Relaxed structures: Fm-3m Pd(100) on Imma Zn2SnO4(001) [spinel (100)]

5 cells of Pd(100) on 1 of Zn2SnO4(001), with [031] along [100]; the film is strained by +1.2% and −2.9% in the plane and +1.5% along its normal. The learned potential PET-MAD placed the film on the substrate, for up to three pairs of terminations. DFT then relaxed up to 6 Å on each side of the interface, with the rest of the substrate held and the rest of the film rigid, and the same atoms of each slab alone.

The interface (O48Pd30Sn12Zn24), relaxed in r2SCAN+rVV10:
114
Lattice="5.9844 0 0 0 6.236 0 0 0 50.4" pbc="T T F"
O 1.336 4.676 7.137
O 4.644 4.676 7.134
O 1.316 1.557 7.2
O 4.663 1.557 7.199
Sn 5.982 3.121 7.346
Sn 5.983 6.23 7.346
Zn 2.992 4.674 8.314
Zn 1.52 1.557 9.346
Zn 4.455 1.558 9.341
O 5.979 0.104 9.352
O 5.981 3.012 9.353
O 2.989 0.082 9.467
O 2.988 3.032 9.468
Zn -0.001 4.676 10.379
O 1.601 1.558 11.513
O 4.383 1.558 11.514
Sn 2.993 3.117 11.518
Sn 2.992 6.235 11.518
O 1.602 4.675 11.559
O 4.38 4.677 11.559
Zn 0 1.559 12.742
O 2.992 3.224 13.558
O 2.992 6.13 13.558
Zn 1.496 4.677 13.685
Zn 4.488 4.677 13.685
O 0 3.224 13.812
O 0 6.13 13.812
Zn 2.992 1.559 14.628
Sn 0 0 15.85
Sn 0 3.118 15.85
O 1.399 4.677 15.844
O 4.585 4.677 15.844
O 1.399 1.559 15.856
O 4.585 1.559 15.856
Zn 2.992 4.677 17.072
O 0 0.106 17.888
O 0 3.013 17.888
Zn 1.496 1.559 18.015
Zn 4.488 1.559 18.015
O 2.992 0.106 18.142
O 2.992 3.013 18.142
Zn 0 4.677 18.958
Sn 2.992 0 20.18
O 1.593 1.559 20.174
O 4.391 1.559 20.174
Sn 2.992 3.118 20.18
O 1.593 4.677 20.186
O 4.391 4.677 20.186
Zn 0 1.559 21.402
O 2.992 3.224 22.218
O 2.992 6.13 22.218
Zn 1.496 4.677 22.345
Zn 4.488 4.677 22.345
O 0 3.224 22.472
O 0 6.13 22.472
Zn 2.992 1.559 23.288
Sn 0 0 24.51
O 1.399 1.559 24.515
O 4.585 1.559 24.515
Sn 0 3.118 24.51
O 1.399 4.677 24.504
O 4.585 4.677 24.504
Zn 2.992 4.677 25.731
O 0 0.109 26.543
O 0 3.009 26.543
Zn 1.485 1.557 26.68
Zn 4.5 1.562 26.68
O 2.995 0.116 26.779
O 2.99 3.002 26.779
Zn 0.001 4.677 27.614
Sn 2.986 3.134 28.802
O 1.585 4.682 28.823
O 4.401 4.673 28.823
Sn 3 6.22 28.801
O 1.598 1.557 28.867
O 4.388 1.562 28.867
Zn 0.001 1.56 30.191
O 3.017 3.291 30.821
O 2.969 6.064 30.821
Zn 4.569 4.623 31.061
Zn 1.417 4.733 31.061
O 0.057 3.239 31.232
O 5.929 6.117 31.232
Zn 2.996 1.559 31.626
Pd 0.613 3.371 33.317
Pd 5.372 5.994 33.316
Pd 2.993 4.683 33.471
Pd 1.764 0.925 33.638
Pd 4.22 2.205 33.638
Pd 4.81 4.093 35.45
Pd 1.175 5.273 35.449
Pd 3.623 0.281 35.467
Pd 0 1.565 35.523
Pd 2.362 2.849 35.467
Pd 1.804 0.936 37.434
Pd 4.181 2.193 37.434
Pd 2.992 4.683 37.437
Pd 0.594 3.441 37.456
Pd 5.391 5.925 37.457
Pd 3.59 0.317 39.41
Pd 0 1.564 39.41
Pd 2.393 2.811 39.41
Pd 4.787 4.059 39.41
Pd 1.196 5.306 39.41
Pd 1.79 0.934 41.373
Pd 4.184 2.181 41.373
Pd 0.593 3.429 41.373
Pd 2.987 4.676 41.373
Pd 5.381 5.923 41.373
Pd 3.584 0.311 43.325
Pd 5.978 1.558 43.325
Pd 2.387 2.805 43.325
Pd 4.781 4.053 43.325
Pd 1.19 5.3 43.325

The strained slab of Fm-3m Pd(100) alone (Pd30), relaxed in r2SCAN+rVV10:
30
Lattice="5.9844 0 0 0 6.236 0 0 0 23.04" pbc="T T F"
Pd 1.794 0.94 6.63
Pd 4.186 2.187 6.628
Pd 0.597 3.433 6.629
Pd 2.993 4.684 6.629
Pd 5.389 5.931 6.629
Pd 3.591 0.317 8.578
Pd 5.983 1.565 8.578
Pd 2.393 2.812 8.577
Pd 4.788 4.06 8.577
Pd 1.198 5.306 8.579
Pd 1.795 0.942 10.54
Pd 4.189 2.189 10.539
Pd 0.599 3.436 10.539
Pd 2.993 4.683 10.54
Pd 5.387 5.931 10.539
Pd 3.592 0.317 12.497
Pd 0.001 1.564 12.497
Pd 2.395 2.811 12.497
Pd 4.789 4.058 12.497
Pd 1.198 5.305 12.497
Pd 1.792 0.934 14.46
Pd 4.186 2.181 14.46
Pd 0.595 3.428 14.46
Pd 2.989 4.675 14.46
Pd 5.382 5.923 14.46
Pd 3.586 0.311 16.412
Pd 5.979 1.558 16.412
Pd 2.389 2.805 16.412
Pd 4.782 4.052 16.412
Pd 1.192 5.299 16.412

The interface (O48Pd30Sn12Zn24), relaxed in r2SCAN+rVV10:
114
Lattice="5.9844 0 0 0 6.236 0 0 0 50.4" pbc="T T F"
Zn 2.978 4.676 7.08
O 5.98 0.123 7.329
O 5.983 2.992 7.33
O 2.989 0.202 7.519
Zn 1.309 1.557 7.472
Zn 4.669 1.558 7.465
O 2.989 2.913 7.517
Zn 5.981 4.676 8.195
Sn 2.992 0.018 9.629
O 1.607 1.558 9.631
O 4.376 1.558 9.632
Sn 2.992 3.098 9.628
O 1.63 4.675 9.555
O 4.353 4.677 9.558
Zn 0.001 1.558 10.829
O 2.992 3.232 11.661
O 2.992 6.123 11.661
Zn 1.496 4.677 11.756
Zn 4.488 4.677 11.756
O 0 3.224 11.882
O 0 6.13 11.882
Zn 2.992 1.559 12.699
Sn 0 0 13.92
O 1.399 1.559 13.926
O 4.585 1.559 13.926
Sn 0 3.118 13.92
O 1.399 4.677 13.915
O 4.585 4.677 13.915
Zn 2.992 4.677 15.142
O 0 0.106 15.958
O 0 3.013 15.958
Zn 1.496 1.559 16.085
Zn 4.488 1.559 16.085
O 2.992 0.106 16.212
O 2.992 3.013 16.212
Zn 0 4.677 17.028
O 1.593 1.559 18.244
O 4.391 1.559 18.244
Sn 2.992 0 18.25
Sn 2.992 3.118 18.25
O 1.593 4.677 18.256
O 4.391 4.677 18.256
Zn 0 1.559 19.472
O 2.992 3.224 20.288
O 2.992 6.13 20.288
Zn 1.496 4.677 20.415
Zn 4.488 4.677 20.415
O 0 3.224 20.542
O 0 6.13 20.542
Zn 2.992 1.559 21.358
Sn 0 0 22.58
O 1.399 1.559 22.586
O 4.585 1.559 22.586
Sn 0 3.118 22.58
O 1.399 4.677 22.574
O 4.585 4.677 22.574
Zn 2.992 4.677 23.802
O 0 0.106 24.618
O 0 3.013 24.618
Zn 1.496 1.559 24.745
Zn 4.488 1.559 24.745
O 2.992 0.106 24.872
O 2.992 3.013 24.872
Zn 0 4.677 25.688
O 1.598 1.562 26.894
O 4.387 1.559 26.893
Sn 2.995 3.122 26.901
O 1.595 4.676 26.909
O 4.391 4.679 26.913
Sn 2.991 6.234 26.903
Zn 5.983 1.567 28.109
O 2.995 3.232 28.931
O 2.994 6.124 28.933
Zn 1.505 4.667 29.08
Zn 4.481 4.684 29.086
O 5.983 3.226 29.187
O 0.018 6.131 29.164
Zn 2.999 1.561 29.974
O 4.597 1.555 31.143
Sn 0.017 0.026 31.187
O 1.449 1.567 31.236
Sn 5.973 3.106 31.218
O 1.368 4.671 31.223
O 4.595 4.711 31.241
Pd 3.772 5.106 33.318
Pd 2.477 1.35 33.383
Pd 1.368 3.916 33.455
Pd 4.909 2.587 33.579
Pd 0.111 0.124 33.734
Pd 4.243 0.765 35.498
Pd 0.759 2.029 35.504
Pd 3.105 3.254 35.483
Pd 5.496 4.464 35.506
Pd 1.986 5.7 35.482
Pd 0.127 0.125 37.427
Pd 2.51 1.375 37.472
Pd 4.911 2.612 37.462
Pd 1.324 3.878 37.475
Pd 3.723 5.112 37.479
Pd 4.313 0.749 39.43
Pd 0.723 1.997 39.43
Pd 3.117 3.244 39.43
Pd 5.51 4.491 39.43
Pd 1.92 5.738 39.43
Pd 0.12 0.119 41.392
Pd 2.513 1.367 41.392
Pd 4.907 2.614 41.392
Pd 1.317 3.861 41.392
Pd 3.71 5.108 41.392
Pd 4.307 0.744 43.344
Pd 0.717 1.991 43.344
Pd 3.11 3.238 43.344
Pd 5.504 4.485 43.344
Pd 1.913 5.732 43.344
